Relaxed structures from a DFT study of an O vacancy near the interface of amorphous SiO2 on amorphous InGaZnO4

They can include metastable forms and reference structures, such as a clean host or a free molecule. Learned potentials proposed many of the starting structures, and made any amorphous part.

A periodic cell (Ga40In40O299Si70Zn40, charge +1, net moment 1 μB), relaxed in HSE06:
489
Lattice="11 11 0 -11 11 0 0 0 26.3236" pbc="T T T"
O 4.356 7.468 0.005
Si -1.667 10.052 0.048
O -6.847 13.778 0.037
O -4.669 15.429 0.029
Si 9.323 10.083 0.093
O -3.352 9.904 0.166
O 7.63 10.007 0.169
O -1.255 11.547 0.282
O 9.798 11.543 0.397
O -4.325 12.82 0.369
O 6.797 12.912 0.435
Zn -2.199 13.109 0.54
O 4.724 14.778 0.509
O 1.517 18.516 0.52
O 1.6 7.559 0.556
Zn 0.336 16.84 0.556
Zn -2.108 2.13 0.688
Ga -4.717 11.073 0.715
Ga 6.277 11.192 0.729
Zn 0.432 5.938 0.758
O -8.761 10.519 0.761
O 2.214 13.565 0.758
In -5.608 5.782 0.873
O 2.2 10.507 0.851
In 5.413 6 1.036
O 6.802 7.473 1.045
O -1.595 16.957 1.043
O -1.497 6.113 1.085
O -4.42 7.473 1.102
O -0.995 9.076 1.184
O -1 20.045 1.169
In -2.474 7.682 1.843
Ga 0.908 19.735 1.941
Ga 0.918 8.762 1.955
Zn 2.919 14.949 2.033
In -2.293 18.597 1.962
In -9.106 12.111 2.144
O -2 14.191 2.127
In 1.913 12.059 2.217
O 0.971 15.768 2.174
O -2.014 3.19 2.288
O 0.901 4.749 2.282
O -4.997 10.752 2.469
O 6.012 10.765 2.478
O 4.277 16.413 2.645
O 4.372 5.385 2.658
Zn -6.457 9.422 2.762
Zn 4.565 9.416 2.783
Ga -0.374 14.618 2.831
O -8.335 8.499 2.861
O 2.699 8.494 2.905
Ga -0.408 3.603 2.982
Zn 2.66 4.345 2.974
O -0.027 7.544 3.139
O -10.277 10.293 3.106
O 0.731 10.299 3.132
O -0.116 18.488 3.089
O -5.026 13.825 3.151
O 5.932 13.839 3.202
O 0.385 13.017 3.279
O -7.531 10.997 3.389
O 3.483 10.97 3.408
Zn -3.166 13.457 3.439
O 0.47 2.077 3.478
O 3.072 13.573 3.472
Zn 7.786 13.493 3.569
O -7.86 13.628 3.615
O -2.896 8.569 3.665
O 8.13 8.553 3.698
Zn 3.622 18.011 3.739
Ga -5.408 15.48 3.828
Ga 5.487 15.516 3.792
Zn 3.591 7.046 3.877
Zn -3.663 10.315 3.874
Zn 7.374 10.301 3.871
O -3.981 16.623 3.913
Zn 0.741 16.905 3.91
O -4.058 5.621 3.992
Zn 0.572 5.979 4.131
In -6.011 12.243 4.056
In 5.018 12.208 4.058
Ga -8.808 9.914 4.189
Ga 2.191 9.902 4.208
O -2.474 11.828 4.248
O -5.908 8.227 4.278
O 5.102 8.193 4.302
O 8.519 11.82 4.286
O -0.694 15.511 4.482
O -0.75 4.523 4.603
O 2.445 5.686 4.604
In -0.395 0.611 4.676
In -0.39 11.649 4.654
In -1.114 8.248 4.768
In -1.086 19.17 4.825
Zn -4.211 7.411 4.881
Zn 6.818 7.392 4.896
O 2.379 17.131 4.912
Ga 2.547 13.227 5.206
O -4.888 10.911 5.281
O 6.118 10.866 5.285
Ga -8.497 13.158 5.283
O 1.712 11.585 5.42
In -2.616 15.934 5.399
In -2.701 4.946 5.462
O -9.297 11.52 5.464
O -6.223 15.595 5.477
O 4.711 15.561 5.46
O 7.252 14.127 5.598
O -3.748 14.167 5.573
O -8.38 9.018 5.712
O 2.576 9.002 5.729
O -0.422 9.859 5.743
O -0.46 20.834 5.745
O -2.385 6.969 5.841
O 4.236 12.889 5.942
O -2.435 17.942 5.856
O 0.215 6.994 6.031
Zn -6 9.319 5.989
Zn 5.044 9.313 6.022
O -6.775 12.88 5.979
O 0.17 17.996 6.1
Ga 3.118 4.951 6.265
O -0.919 12.873 6.309
O 1.839 14.575 6.282
Zn -0.15 14.664 6.325
Ga 3.113 15.998 6.28
O -0.916 1.825 6.362
O 1.827 3.529 6.372
Zn -0.187 3.622 6.393
In 7.928 12.248 6.409
In -3.099 12.275 6.369
Ga 1.866 18.543 6.515
Ga 1.765 7.673 6.688
Ga -5.386 14.528 6.779
Ga 5.589 14.501 6.751
O -4.77 7.954 6.951
O 6.225 7.956 6.983
O -1.585 4.793 7.315
O 2.911 6.415 7.321
In -9.001 10.471 7.31
In 1.971 10.549 7.286
O -1.557 15.779 7.29
O -2.847 10.514 7.42
O 2.985 17.399 7.433
Ga -1.03 6.629 7.455
O 8.167 10.505 7.484
Ga -0.993 17.615 7.523
O -4.41 4.904 7.634
Zn -0.988 9.875 7.617
O -6.768 10.144 7.602
O 4.192 10.149 7.585
O -4.884 12.85 7.632
O 6.109 12.827 7.627
Zn -0.961 20.826 7.627
Ga -6.507 11.964 7.697
Ga 4.489 11.962 7.696
O -4.405 15.912 7.683
Ga 7.525 8.845 7.923
Ga -3.482 8.856 7.897
O -7.034 14.941 7.911
O 3.98 14.911 7.918
O -1.774 8.142 8.231
O -8.274 12.264 8.223
O 2.73 12.289 8.204
O 1.55 19.607 8.178
O 1.559 8.674 8.258
O -1.786 19.117 8.27
Zn -0.662 1.645 8.411
Ga 2.357 3.033 8.445
Zn -5.318 6.62 8.373
Zn 5.729 6.617 8.417
Zn -0.654 12.689 8.358
O -10.696 10.974 8.498
O 0.29 11.011 8.47
O -2.531 13.235 8.452
O 8.461 13.232 8.47
Ga 2.382 14.049 8.482
Ga -3.07 4.03 8.631
Ga -3.046 15.032 8.623
O 0.366 6.177 8.725
O 0.522 3.258 8.772
O 0.551 14.262 8.766
O 0.365 17.154 8.782
In 2.288 6.94 9.42
Ga -4.21 12.501 9.424
Ga 6.781 12.49 9.421
In 2.285 17.977 9.398
O -6.648 7.64 9.486
O 4.328 7.616 9.463
Ga -0.24 4.715 9.638
O -4.142 9.136 9.606
O 6.831 9.107 9.625
In 4.734 9.594 9.749
O -5.981 11.715 9.695
O 5.006 11.696 9.689
Ga -0.224 15.688 9.676
In -6.242 9.615 9.758
Zn -6.196 15.069 9.844
O -2.066 4.907 9.93
O -4.392 14.319 9.943
O 6.598 14.314 9.931
Zn 4.809 15.094 9.852
O -2.057 15.903 9.931
Zn 0.901 9.657 10.043
Zn 0.89 20.645 10.024
O -7.905 14.025 10.247
O 3.112 14.023 10.269
O -4.704 6.132 10.415
O -4.701 17.148 10.44
O 3.481 5.554 10.579
O 3.48 16.569 10.565
O -8.155 10.122 10.749
O 2.84 10.121 10.758
O -3.344 11.737 10.842
O 7.64 11.718 10.836
In -2.667 9.716 10.932
In 8.325 9.7 10.928
O 10.28 10.349 10.893
O -0.708 10.364 10.88
In -7.885 12.124 10.992
In 3.138 12.122 11.014
O 1.383 7.981 11.091
O 1.381 18.998 11.089
Ga -3.075 5.839 11.227
Ga -3.064 16.839 11.233
O 0.52 4.992 11.303
Ga -6.216 6.736 11.302
Ga 4.779 6.714 11.328
O 0.53 15.979 11.334
O -1.241 2.493 11.444
Zn 2.34 4.271 11.529
O -1.232 13.512 11.455
Zn 2.359 15.291 11.53
O -2.025 7.271 11.684
O -2.008 18.263 11.691
In -3.253 13.648 11.845
In 7.738 13.629 11.836
Ga -0.425 0.892 11.894
Ga -0.416 11.907 11.887
O 1.271 1.593 12.004
O -6.228 8.503 12.027
O 4.753 8.483 12.025
O 1.283 12.594 12.002
O 5.711 13.494 12.33
In 0.126 6.907 12.361
O -5.274 13.509 12.36
In 0.141 17.914 12.362
Zn -0.44 3.841 12.6
O -3.396 4.617 12.569
Zn -0.431 14.846 12.63
O -3.394 15.63 12.582
In -8.291 8.921 12.72
In 2.699 8.908 12.73
O -3.411 9.508 12.847
O 7.587 9.47 12.845
O 4.589 16.713 13.044
O 4.566 5.706 13.072
O -7.395 12.137 13.054
O 3.61 12.13 13.073
O 2.195 6.859 13.38
O -1.068 11.047 13.449
O 2.217 17.867 13.364
O 2.454 4.171 13.459
Zn -2.48 7.904 13.539
Ga -5.228 9.199 13.513
Ga 5.765 9.178 13.506
O 9.938 11.034 13.462
Si -5.889 12.539 13.535
Si 5.128 12.529 13.523
O 2.481 15.177 13.458
Zn -2.471 18.884 13.549
O 5.932 11.119 13.632
O -0.744 5.49 13.658
O -0.589 8.386 13.706
O -9.613 10.13 13.749
O 1.378 10.128 13.739
O -5.067 11.142 13.666
O -0.715 16.499 13.676
O -0.578 19.381 13.728
Si 3.117 5.622 13.895
Zn -3.088 11.206 13.862
Zn 7.909 11.157 13.853
In -5.043 15.216 13.89
In 5.97 15.22 13.884
Si 3.146 16.633 13.873
In 1.912 2.061 14.012
O -2.753 13.117 14.045
In 1.929 13.071 14.008
O 8.23 13.06 13.998
O -0.142 2.693 14.136
O -0.118 13.687 14.148
Si -0.147 9.874 14.155
Si -0.135 20.87 14.173
O 6.646 7.729 14.381
O -4.33 7.752 14.378
O -6.897 9.211 14.485
O 4.097 9.21 14.481
O -5.907 13.541 14.772
O 5.148 13.528 14.761
Si -1.535 2.537 14.958
Si -1.496 13.561 14.998
Si -1.255 5.417 15.189
Si -1.197 16.473 15.216
O -2.329 6.633 15.41
O -2.331 17.644 15.39
O -1.973 4.006 15.486
O -4.637 5.308 15.507
O 3.413 5.653 15.481
O -4.615 16.278 15.519
O 3.463 16.663 15.452
Si -3.979 6.728 15.601
O -1.837 15.039 15.579
Si -3.978 17.71 15.599
O -0.583 10.019 15.725
O -0.566 21.036 15.745
Si 4.09 9.681 16.046
O -8.935 12.976 15.988
O 2.1 12.987 15.98
Si -6.919 9.667 16.055
O -1.251 1.567 16.214
O 0.005 5.539 16.167
O 5.421 10.577 16.238
O -1.228 12.549 16.223
O 0.058 16.779 16.166
O -5.575 10.536 16.271
O -3.063 10.788 16.398
O 7.936 10.788 16.383
O -8.215 10.505 16.48
O 2.79 10.506 16.485
Si -1.455 11.011 16.647
Si 9.541 11.029 16.648
Si 3.589 5.125 17.007
O -4.332 7.408 17.015
O 6.69 7.379 17.023
O 4.264 8.436 17.039
O -6.625 14.738 17.028
O 4.435 14.729 16.999
Si 3.638 16.106 16.965
O -6.781 8.419 17.05
Si -8.518 11.967 17.14
Si 2.5 11.978 17.136
Si -4.449 11.175 17.204
Si 6.552 11.192 17.185
O -4.683 12.768 17.329
O 6.342 12.783 17.349
O 2.101 4.97 17.644
O 2.141 15.903 17.561
Si 0.66 16.538 17.631
Si 0.563 5.469 17.664
Si -5.726 7.487 17.836
Si 5.295 7.489 17.834
O 4.476 6.109 17.947
Si -6.024 13.524 17.875
Si 4.994 13.529 17.89
O 4.485 17.093 17.932
O -7.195 12.415 17.981
O 3.822 12.42 17.979
O 0.493 7.014 18.172
O -1.069 10.766 18.184
O 9.893 10.806 18.195
O -9.689 11.826 18.246
O 1.321 11.848 18.233
O 0.747 17.997 18.332
O -0.335 15.586 18.48
O -0.351 4.507 18.613
O -4.433 10.533 18.687
O 6.549 10.537 18.66
Si -0.049 11.699 19.042
Si -0.028 0.623 19.094
O -0.844 13.091 19.226
O -5.243 8.083 19.266
O 5.772 8.101 19.264
O -5.586 14.111 19.323
O 5.386 14.125 19.347
O 2.562 8.192 19.433
O -0.751 2.021 19.462
Si 1.13 7.447 19.575
O 2.776 19.156 19.636
Si -0.572 14.588 19.72
Si -5.026 9.588 19.846
Si 5.889 9.635 19.814
Si 1.416 18.291 19.758
Si -0.475 3.535 19.905
O 4.347 10.017 20.158
O 3.295 4.198 20.447
O 1.362 6.07 20.361
O 0.159 8.431 20.404
O -6.51 10.02 20.352
O -10.708 10.806 20.438
O 1.814 16.882 20.423
O 0.251 11.053 20.484
Si -6.136 14.909 20.59
Si 3.343 8.871 20.683
O 0.734 14.511 20.652
Si 4.854 14.813 20.686
O -1.797 15.111 20.65
O 0.405 19.161 20.676
O 0.895 3.536 20.752
O 3.259 14.624 20.8
O -5.484 16.385 20.766
O 5.104 16.416 20.761
Si -7.512 8.884 20.9
O -1.608 4.023 20.982
Si 1.913 4.734 21.034
Si 1.924 15.449 21.135
O -4.112 9.648 21.166
O 6.702 9.813 21.183
Si 0.625 9.714 21.288
Si 0.738 20.589 21.385
O 4.133 7.694 21.486
O 2.213 9.573 21.602
O -8.68 9.622 21.737
O -6.765 7.75 21.799
Si 5.185 6.529 21.861
O -5.883 14.011 21.907
O 5.59 14.15 21.946
Si -5.953 6.378 22.053
O 6.624 7.132 22.234
Si -2.139 14.904 22.21
O -4.408 6.67 22.416
O -3.315 13.825 22.378
Si -1.797 3.862 22.579
O 2.018 5.148 22.584
O -0.114 9.709 22.704
Si -4.164 10.254 22.683
Si 6.85 10.334 22.716
O -4.879 11.709 22.687
O 1.844 15.759 22.715
O -2.052 7.929 22.835
Si -4.77 13.302 22.821
O -0.041 20.689 22.778
O 6.262 11.83 22.888
O 8.02 13.821 22.906
O -2.602 16.297 22.917
O -1.947 18.879 22.938
O 8.452 10.458 22.955
O -0.825 14.446 23.026
O -2.604 10.509 23.07
Si 6.458 13.409 23.06
O 4.561 5.785 23.175
Si -3.118 17.808 23.158
O -0.41 3.448 23.332
O -2.265 5.308 23.256
Si -3.067 6.762 23.269
O 4.328 16.563 23.288
Si -1.513 9.369 23.388
Si -1.468 20.361 23.407
Si 3.128 5.274 23.721
O -4.847 9.257 23.729
O 6.172 9.356 23.787
Si 2.884 16.094 23.888
O 3.307 3.754 24.26
O -5.057 13.727 24.362
O 5.918 13.876 24.517
Si -0.516 14.555 24.61
O 2.323 17.369 24.723
O -3.544 17.789 24.748
O 2.621 6.369 24.805
O 2.948 14.736 24.785
Si -0.023 3.63 24.919
O -3.396 6.906 24.855
O -8.18 9.091 25.04
O -1.272 9.328 24.979
O -7.923 11.917 24.953
O 0.654 13.498 24.966
O -1.317 20.393 25.003
O 2.839 9.149 25.089
O 2.89 11.985 25.099
Si -8.086 13.525 25.242
O -0.268 16.052 25.175
O 0.08 5.204 25.295
O -1.991 14.258 25.327
O 1.302 2.794 25.453
Si 2.205 13.442 25.459
O -1.434 3.278 25.65
In -4.844 8.424 25.564
In 6.26 8.505 25.589
In -2.188 5.295 25.691
Si 2.72 18.596 25.704
Si 2.809 7.662 25.763
Si -7.79 10.496 25.804
In -2.565 16.222 25.755
Si 3.167 10.562 25.877
Si -5.252 13.943 25.934
Si 6.049 14.229 26.087
O -6.728 7.273 26.165
O -6.177 10.275 26.212
O -4.015 4.551 26.32
O 4.785 10.431 26.257

A periodic cell (Ga40In40O299Si70Zn40), relaxed in HSE06:
489
Lattice="11 11 0 -11 11 0 0 0 26.3236" pbc="T T T"
Si -1.701 10.026 0.073
Si 9.305 10.077 0.084
O -4.604 15.374 0.066
O -3.393 9.892 0.214
O 7.615 9.985 0.175
O -6.331 10.179 0.202
O -6.649 13.538 0.197
O -1.221 11.502 0.279
O -4.186 12.748 0.305
O 9.754 11.541 0.394
O 6.774 12.912 0.447
Zn -2.146 13.07 0.543
O 4.683 14.748 0.544
O 1.533 18.433 0.536
O 1.571 7.571 0.551
Zn 0.327 16.816 0.552
Zn -2.108 2.148 0.651
Zn 0.417 5.92 0.685
Ga -4.766 11.08 0.749
Ga 6.284 11.185 0.732
O 2.163 13.56 0.746
In -5.63 5.763 0.883
O -9.025 10.357 0.916
O 2.222 10.524 0.872
In 5.383 5.947 0.958
O -1.602 16.92 1.018
O -1.506 6.116 1.055
O -4.435 7.447 1.121
O 6.75 7.453 1.062
O -0.998 20.042 1.143
O -1.019 9.057 1.206
In -2.487 7.659 1.859
In -8.927 12.539 1.905
In -2.281 18.563 1.936
Ga 0.933 19.82 1.864
Ga 0.913 8.755 1.964
Zn 2.938 14.936 2.004
O -1.959 14.184 2.12
O -1.987 3.28 2.205
In 1.932 12.065 2.231
O 1.002 15.75 2.163
O 0.924 4.793 2.261
O -4.996 10.839 2.527
O 6.022 10.791 2.49
O 4.415 5.43 2.667
Zn -6.512 9.507 2.654
O 4.266 16.442 2.657
O -8.32 8.553 2.847
Zn 4.593 9.431 2.792
Ga -0.339 14.619 2.834
Ga -0.375 3.615 2.931
O 2.728 8.501 2.903
Zn 2.691 4.452 2.978
O -0.145 18.421 2.994
O 0.746 10.295 3.14
O -0.028 7.555 3.152
O -5.002 13.857 3.184
O 5.916 13.886 3.182
O 0.489 2.035 3.298
O -7.616 11.122 3.29
O 0.403 13.015 3.29
O 3.518 10.978 3.447
Zn -3.147 13.467 3.416
O 0.483 20.982 3.431
O 3.085 13.574 3.455
Zn 7.782 13.605 3.47
O 8.147 8.578 3.633
O -7.863 13.734 3.644
O -2.894 8.592 3.664
Zn 3.635 18.073 3.722
Zn 7.465 10.347 3.811
Ga -5.365 15.526 3.836
Ga 5.487 15.557 3.795
Zn 3.645 7.089 3.905
Zn -3.658 10.337 3.888
O -3.945 16.672 3.936
Zn 0.774 16.941 3.851
O -4.048 5.656 3.974
In -6.021 12.263 4.045
Zn 0.59 6 4.123
Ga -8.814 9.986 4.136
O 8.51 11.948 4.149
In 5.07 12.224 4.064
O -5.899 8.302 4.229
Ga 2.212 9.903 4.206
O 5.147 8.242 4.337
O -2.46 11.857 4.26
O -0.635 15.53 4.483
In -0.416 0.652 4.586
O -0.722 4.528 4.56
O 2.47 5.74 4.617
In -0.373 11.668 4.668
In -0.964 19.364 4.684
In -1.113 8.271 4.771
Zn -4.221 7.447 4.858
Zn 6.917 7.467 4.889
O 2.385 17.19 4.914
Ga 2.573 13.233 5.195
O 6.25 10.914 5.293
O -4.868 10.96 5.297
Ga -8.518 13.164 5.265
In -2.68 4.969 5.444
O 1.72 11.603 5.43
In -2.542 15.996 5.372
O -9.375 11.546 5.457
O -6.198 15.609 5.484
O 4.726 15.592 5.464
O -3.698 14.245 5.604
O 7.267 14.169 5.564
O 2.553 9.011 5.733
O -8.33 9.119 5.691
O -2.386 6.987 5.834
O -0.472 9.892 5.755
O 9.853 10.068 5.762
O -2.299 18.008 5.802
O 4.256 12.89 5.93
O 0.213 7.014 6.034
Zn -5.996 9.367 5.952
Zn 5.122 9.364 6.019
O -6.827 12.814 5.956
O 0.221 18.289 6.085
O -0.915 1.891 6.275
Ga 3.139 4.966 6.264
In 7.947 12.229 6.303
O -0.897 12.912 6.314
O 1.873 14.598 6.259
Zn -0.115 14.699 6.328
Ga 3.124 16.027 6.265
O 1.844 3.549 6.366
Zn -0.168 3.677 6.357
In -3.083 12.319 6.358
Ga 1.957 18.617 6.493
Ga 1.762 7.686 6.698
Ga 5.62 14.523 6.74
Ga -5.307 14.626 6.801
O -4.767 7.988 6.924
O 6.299 8.019 6.99
O -1.554 4.825 7.295
O 2.896 6.418 7.333
In -8.944 10.533 7.309
In 2.018 10.575 7.291
O -1.502 15.861 7.284
O 3.034 17.441 7.414
Ga -1.002 17.765 7.411
Ga -1.033 6.66 7.455
O 4.219 10.172 7.546
O -2.866 10.584 7.486
O -4.393 4.927 7.642
Zn -0.991 9.937 7.637
O -6.725 10.179 7.599
O -4.869 12.924 7.606
O 6.154 12.874 7.576
Zn 9.948 9.972 7.665
Ga -6.472 12.004 7.682
Ga 4.553 11.981 7.724
O -4.361 15.994 7.717
Ga -3.483 8.889 7.879
O 7.934 10.76 7.866
O 4.01 14.944 7.923
O -6.993 14.97 7.91
Ga 7.504 8.951 7.998
O -1.771 8.186 8.211
O 2.785 12.309 8.239
O 1.658 19.68 8.203
Zn -0.591 1.72 8.318
Zn -5.332 6.622 8.33
O 1.578 8.7 8.269
O -8.237 12.295 8.261
O -1.791 19.244 8.264
O -10.68 11.027 8.434
Zn -0.612 12.742 8.351
O -2.497 13.283 8.445
O 8.554 13.274 8.426
Ga 2.403 3.073 8.451
Zn 5.779 6.687 8.451
O 0.324 11.056 8.462
Ga 2.434 14.076 8.495
Ga -3.066 4.02 8.63
Ga -3.001 15.08 8.62
O 0.356 6.226 8.746
O 0.362 17.269 8.714
O 0.572 3.303 8.774
O 0.6 14.331 8.751
Ga 7.016 12.296 9.257
In 2.294 6.96 9.425
Ga -4.166 12.523 9.395
In 2.313 17.998 9.382
O -6.606 7.643 9.48
O 4.335 7.63 9.462
Ga -0.236 4.741 9.631
O -4.136 9.106 9.603
O 5.119 11.655 9.64
Ga -0.205 15.793 9.599
O 6.828 8.972 9.72
In -6.224 9.63 9.723
O -5.93 11.734 9.667
In 4.761 9.597 9.771
O -2.062 4.924 9.907
O 6.667 14.201 9.887
O -4.354 14.337 9.937
Zn -6.155 15.111 9.863
Zn 4.907 15.055 9.856
O -2.034 15.948 9.937
Zn 0.922 9.666 10.034
Zn 0.936 20.64 9.98
O 3.179 14.034 10.283
O -7.86 14.056 10.256
O -4.733 6.033 10.432
O -4.732 17.104 10.47
O 3.457 5.581 10.598
O 3.458 16.591 10.552
O -8.114 10.133 10.735
O 2.864 10.133 10.755
O 7.72 11.634 10.835
O -3.321 11.743 10.825
O -0.675 21.312 10.844
In -2.662 9.719 10.907
O -0.701 10.359 10.853
In 8.385 9.587 10.959
In -7.862 12.14 10.964
In 3.169 12.129 10.996
O 1.391 7.996 11.109
O 1.412 19.007 11.094
Ga -3.078 5.808 11.226
Ga -3.07 16.852 11.238
O 0.503 4.987 11.312
Ga -6.221 6.72 11.295
O 0.534 16.011 11.289
O -1.248 2.49 11.425
Ga 4.764 6.713 11.357
O -1.227 13.512 11.436
Zn 2.326 4.273 11.529
Zn 2.366 15.304 11.508
O -2.03 7.236 11.693
In 7.709 13.586 11.743
O -2.029 18.3 11.681
Ga -0.426 0.882 11.821
In -3.246 13.662 11.825
Ga -0.409 11.907 11.854
O 1.275 1.58 11.962
O -6.23 8.476 12.042
O 1.292 12.591 11.971
O 4.744 8.475 12.052
O 5.704 13.475 12.324
In 0.131 6.893 12.363
O -5.263 13.507 12.352
In 0.17 17.915 12.356
Zn -0.491 3.834 12.603
O -3.364 4.567 12.557
Zn -0.414 14.852 12.584
O -3.385 15.64 12.588
In -8.281 8.923 12.714
In 2.694 8.903 12.744
O -3.415 9.493 12.819
O 7.588 9.448 12.875
O -7.39 12.143 13.036
O 4.589 16.679 13.041
O 4.563 5.69 13.088
O 3.604 12.117 13.068
O 2.193 6.846 13.391
O -1.066 11.047 13.416
O 9.944 11.026 13.398
O 2.458 15.17 13.44
O 2.225 17.858 13.373
O 2.447 4.155 13.458
Zn -2.485 7.893 13.53
Ga -5.232 9.189 13.512
Ga 5.761 9.168 13.534
Si -5.884 12.535 13.525
Si 5.121 12.517 13.523
O 5.921 11.105 13.629
O -0.735 16.501 13.645
Zn -2.467 18.871 13.585
O -0.711 5.48 13.692
O -0.594 8.386 13.685
O -9.609 10.133 13.745
O 1.372 10.131 13.746
O -5.07 11.13 13.653
O -0.569 19.376 13.702
Zn -3.09 11.203 13.791
Zn 7.911 11.179 13.752
Si 3.108 5.601 13.903
In -5.035 15.207 13.894
In 5.999 15.191 13.868
Si 3.147 16.611 13.869
In 1.893 2.032 13.982
O -2.756 13.103 14.015
In 1.921 13.062 13.989
O 8.218 13.061 13.993
O -0.152 2.671 14.131
Si -0.159 9.874 14.137
O -0.122 13.691 14.121
Si -0.141 20.874 14.137
O 6.633 7.711 14.402
O -4.326 7.762 14.393
O -6.899 9.218 14.494
O 4.083 9.186 14.506
O -5.884 13.525 14.77
O 5.143 13.52 14.758
Si -1.544 2.519 14.956
Si -1.501 13.547 14.967
Si -1.243 5.415 15.215
Si -1.209 16.453 15.188
O -2.334 6.622 15.405
O -2.336 17.631 15.395
O -1.944 3.994 15.509
O -4.639 5.299 15.487
O 3.4 5.628 15.491
O -1.859 15.023 15.543
O -4.613 16.259 15.533
O 3.456 16.627 15.452
Si -3.981 6.718 15.601
Si -3.989 17.695 15.619
O -0.623 10.009 15.698
O -0.608 21.024 15.699
O -8.92 12.953 15.959
O 2.1 12.966 15.964
Si -6.926 9.664 16.066
Si 4.069 9.657 16.071
O 0.058 16.726 16.133
O -1.284 1.534 16.208
O -0.017 5.599 16.229
O -1.24 12.537 16.196
O -5.594 10.548 16.294
O 5.4 10.552 16.251
O 7.91 10.735 16.448
O -3.085 10.783 16.439
O -8.231 10.484 16.505
O 2.767 10.485 16.506
Si -1.476 11.002 16.638
Si 9.514 10.994 16.641
Si 3.578 5.091 17.013
O -4.333 7.377 17.026
O 6.665 7.36 17.044
O -6.774 8.406 17.049
O -6.622 14.714 17.03
O 4.433 14.711 17.019
Si 3.629 16.084 16.969
O 4.235 8.42 17.08
Si -8.532 11.961 17.135
Si 2.486 11.968 17.135
Si -4.467 11.167 17.242
Si 6.523 11.151 17.219
O 6.331 12.747 17.365
O -4.695 12.759 17.39
O 2.092 4.918 17.647
O 2.13 15.891 17.567
Si 0.635 16.497 17.611
Si 0.559 5.417 17.711
Si -5.731 7.468 17.841
Si 5.269 7.46 17.86
Si -6.046 13.513 17.912
Si 4.989 13.503 17.903
O 4.471 17.078 17.934
O 4.456 6.078 17.955
O -7.219 12.405 17.995
O 3.808 12.404 17.983
O -1.063 10.74 18.164
O 9.915 10.739 18.172
O -9.72 11.858 18.229
O 1.303 11.868 18.232
O 0.676 17.963 18.301
O 0.502 6.889 18.381
O -0.356 15.527 18.448
O -0.355 4.416 18.603
O -4.463 10.51 18.722
O 6.457 10.501 18.697
Si -0.06 11.67 19.04
Si -0.051 0.604 19.074
O -0.884 13.046 19.242
O 5.734 8.047 19.302
O -5.26 8.058 19.278
O -0.845 1.965 19.433
O -5.642 14.114 19.365
O 5.397 14.085 19.363
O 2.546 8.03 19.621
O 2.7 19.126 19.605
Si -0.61 14.554 19.707
Si 1.323 18.287 19.73
Si 1.106 7.309 19.8
Si -0.552 3.469 19.899
Si -5.076 9.564 19.872
Si 5.835 9.578 19.859
O 4.297 9.927 20.249
O -6.578 9.98 20.33
O 3.173 4.096 20.435
O -10.708 10.822 20.431
O 1.679 16.892 20.442
O 0.13 8.36 20.539
O 0.247 10.993 20.465
O 0.69 14.479 20.644
O 3.202 14.681 20.643
Si -6.254 14.868 20.634
O -1.831 15.104 20.627
O 0.312 19.183 20.617
O 1.294 5.991 20.711
Si 4.804 14.788 20.669
O 0.784 3.428 20.793
Si 3.306 8.798 20.832
O 5.142 16.372 20.778
O -1.727 4.003 20.901
O 5.344 5.356 20.869
Si -7.581 8.842 20.874
Si 1.869 15.443 21.098
Si 1.841 4.556 21.191
O -4.206 9.63 21.224
O 6.677 9.763 21.209
Si 0.589 9.694 21.344
Si 0.683 20.581 21.366
O 4.07 7.66 21.704
O -8.74 9.565 21.73
O 2.168 9.56 21.691
O -6.839 7.698 21.759
O -5.997 13.969 21.95
Si -5.982 6.363 22.044
Si 5.07 6.437 22.039
O 5.366 14.062 21.982
Si -2.178 14.891 22.189
O 6.526 7.034 22.345
O -3.392 13.849 22.318
O -4.467 6.753 22.417
Si -1.936 3.865 22.501
O -0.184 9.772 22.741
Si -4.245 10.257 22.734
Si 6.806 10.312 22.736
O -4.932 11.719 22.709
O 1.857 15.691 22.688
O 2.075 4.667 22.779
O -2.093 7.942 22.831
Si -4.825 13.311 22.831
O 7.857 13.847 22.809
O -0.104 20.674 22.75
O 6.18 11.791 22.901
O -2.593 16.288 22.917
O -2.035 18.891 22.92
O 8.405 10.478 22.968
O -0.868 14.402 22.996
O -2.683 10.502 23.117
Si 6.33 13.378 23.057
O -0.557 3.441 23.231
O -2.361 5.315 23.177
Si -3.154 17.777 23.194
O 4.473 5.647 23.341
Si -3.114 6.775 23.256
O 4.318 16.539 23.278
Si -1.574 9.375 23.414
Si -1.525 20.361 23.397
O -4.949 9.308 23.814
O 6.155 9.325 23.811
Si 2.87 16.072 23.869
Si 3.037 5.169 23.961
O -5.043 13.776 24.361
O 5.845 13.841 24.535
Si -0.517 14.516 24.575
O 2.427 6.508 24.665
O 2.295 17.366 24.663
Si -0.136 3.558 24.815
O -3.429 6.898 24.847
O 2.936 14.74 24.799
O -3.529 17.755 24.792
O 0.663 13.458 24.901
O 3.191 3.955 25.018
O -1.342 9.284 25.002
O -1.348 20.387 24.988
O -8.227 9.065 25.127
O 2.821 9.186 25.095
O 2.921 11.994 25.108
O -8.036 11.86 25.243
O -0.257 16.005 25.155
O 1.112 2.643 25.256
O -0.002 5.129 25.26
O -1.974 14.203 25.309
O -1.59 3.25 25.52
Si 2.194 13.434 25.451
In -4.874 8.398 25.607
In 6.242 8.478 25.611
In -2.232 5.278 25.681
Si 2.75 7.683 25.719
Si 2.701 18.539 25.702
Si -8.258 13.463 25.76
In -2.567 16.151 25.756
Si 3.178 10.574 25.894
Si -7.95 10.422 26.011
Si -5.183 13.877 25.953
O -6.735 7.206 26.123
Si 6.002 14.21 26.098
O 4.302 7.389 26.237
O -4.077 4.548 26.304
O 4.791 10.408 26.278
